Relaxed structures: Pnma IrGe(011) on Pnma YCrO3(001)

1 cell of IrGe(011) on 1 of YCrO3(001), with [100] along [100]; the film is strained by +4.6% and −0.6% in the plane and −1.8% along its normal. The learned potential PET-MAD placed the film on the substrate, for up to three pairs of terminations. DFT then relaxed up to 6 Å on each side of the interface, with the rest of the substrate held and the rest of the film rigid, and the same atoms of each slab alone.

The interface (14 Cr, 16 Ge, 16 Ir, 42 O and 14 Y atoms), relaxed in r2SCAN+rVV10:
102
Lattice="5.5269 0 0 0 7.5238 0 0 0 43.2" pbc="T T F"
O 1.85 0.173 6.653
O 1.851 3.59 6.65
O 0.123 5.643 7.057
Y 2.945 1.884 7.439
Y 2.452 5.644 7.457
Cr 0.182 3.793 7.553
Cr 0.181 7.495 7.554
O 5.232 1.882 7.722
O 3.908 4.142 8.51
O 3.91 7.143 8.511
O 1.081 4.106 9.224
O 1.082 7.176 9.222
O 2.55 1.881 9.584
Y 5.151 5.642 9.992
Cr 2.779 3.77 10.133
Cr 2.78 7.517 10.133
Y 0.353 1.881 10.217
O 2.974 5.643 10.684
O 4.425 0.43 11.162
O 4.425 3.331 11.163
O 1.667 0.408 11.749
O 1.667 3.354 11.749
O 0.196 5.643 12.199
Y 3.141 1.881 12.661
Cr 0 0 12.757
Cr 0 3.762 12.757
Y 2.386 5.643 12.852
O 5.331 1.881 13.313
O 3.859 4.17 13.764
O 3.859 7.116 13.764
O 1.096 4.17 14.362
O 1.096 7.116 14.362
O 2.567 1.881 14.813
Y 5.15 5.643 15.275
Cr 2.764 0 15.37
Cr 2.764 3.762 15.37
Y 0.377 1.881 15.465
O 2.96 5.643 15.927
O 4.431 0.408 16.378
O 4.431 3.354 16.378
O 1.667 0.408 16.976
O 1.667 3.354 16.976
O 0.196 5.643 17.426
Y 3.141 1.881 17.888
Cr 0 0 17.983
Cr 0 3.762 17.983
Y 2.386 5.643 18.078
O 5.331 1.881 18.54
O 3.846 4.162 18.975
O 3.846 7.124 18.965
O 1.119 4.159 19.577
O 1.125 7.121 19.574
O 2.583 1.883 20.06
Y 5.164 5.641 20.485
Cr 2.78 0.009 20.584
Cr 2.773 3.757 20.599
Y 0.397 1.902 20.693
O 2.947 5.646 21.118
O 4.545 0.258 21.418
O 4.53 3.52 21.444
O 1.698 0.372 22.262
O 1.653 3.376 22.261
O 0.221 5.646 22.753
Cr 5.429 0.041 23.054
Cr 5.389 3.737 23.105
Y 2.402 5.653 23.221
O 5.211 1.889 23.447
Y 2.899 1.855 23.528
O 3.651 3.985 23.985
O 3.78 7.261 23.976
Ge 4.139 7.406 25.83
Ge 3.629 3.82 25.865
Ir 5.308 2.051 26.384
Ir 2.53 1.644 26.497
Ir 5.295 5.387 26.728
Ir 2.446 5.861 26.662
Ge 0.855 0.046 27.404
Ge 1.401 3.677 27.387
Ge 4.225 1.808 28.549
Ge 3.729 5.557 28.697
Ir 2.581 0.133 29.395
Ir 5.345 3.868 29.453
Ir 2.578 3.46 29.599
Ir 5.352 7.243 29.646
Ge 0.917 1.814 30.491
Ge 1.49 5.573 30.493
Ge 4.252 3.643 31.611
Ge 3.667 7.407 31.61
Ir 2.601 1.961 32.456
Ir 5.315 5.718 32.459
Ir 5.356 1.596 32.683
Ir 2.562 5.364 32.688
Ge 0.962 3.666 33.536
Ge 1.429 7.428 33.536
Ge 3.682 1.727 34.697
Ge 4.235 5.487 34.7
Ir 5.379 0.094 35.52
Ir 2.538 3.857 35.517
Ir 5.315 3.374 35.656
Ir 2.606 7.142 35.655
Ge 1.522 1.742 36.37
Ge 0.875 5.505 36.368

The strained slab of Pnma IrGe(011) alone (16 Ge and 16 Ir atoms), relaxed in r2SCAN+rVV10:
32
Lattice="5.5269 0 0 0 7.5238 0 0 0 24" pbc="T T F"
Ge 3.696 3.632 6.795
Ge 4.334 7.394 6.794
Ir 5.428 1.986 7.407
Ir 2.602 5.75 7.406
Ir 2.661 1.513 7.563
Ir 5.369 5.276 7.56
Ge 1.511 3.636 8.349
Ge 0.991 7.398 8.35
Ge 4.273 1.783 9.531
Ge 3.759 5.546 9.53
Ir 2.646 0.113 10.381
Ir 5.385 3.875 10.381
Ir 2.62 3.467 10.584
Ir 5.412 7.229 10.587
Ge 0.965 1.802 11.446
Ge 1.541 5.562 11.448
Ge 4.309 3.609 12.564
Ge 3.723 7.372 12.564
Ir 2.657 1.927 13.41
Ir 5.371 5.683 13.412
Ir 5.412 1.561 13.637
Ir 2.619 5.329 13.641
Ge 1.018 3.632 14.49
Ge 1.485 7.394 14.49
Ge 3.738 1.692 15.651
Ge 4.292 5.452 15.654
Ir 5.435 0.06 16.473
Ir 2.595 3.823 16.471
Ir 5.371 3.34 16.61
Ir 2.662 7.108 16.609
Ge 1.578 1.708 17.323
Ge 0.931 5.47 17.322
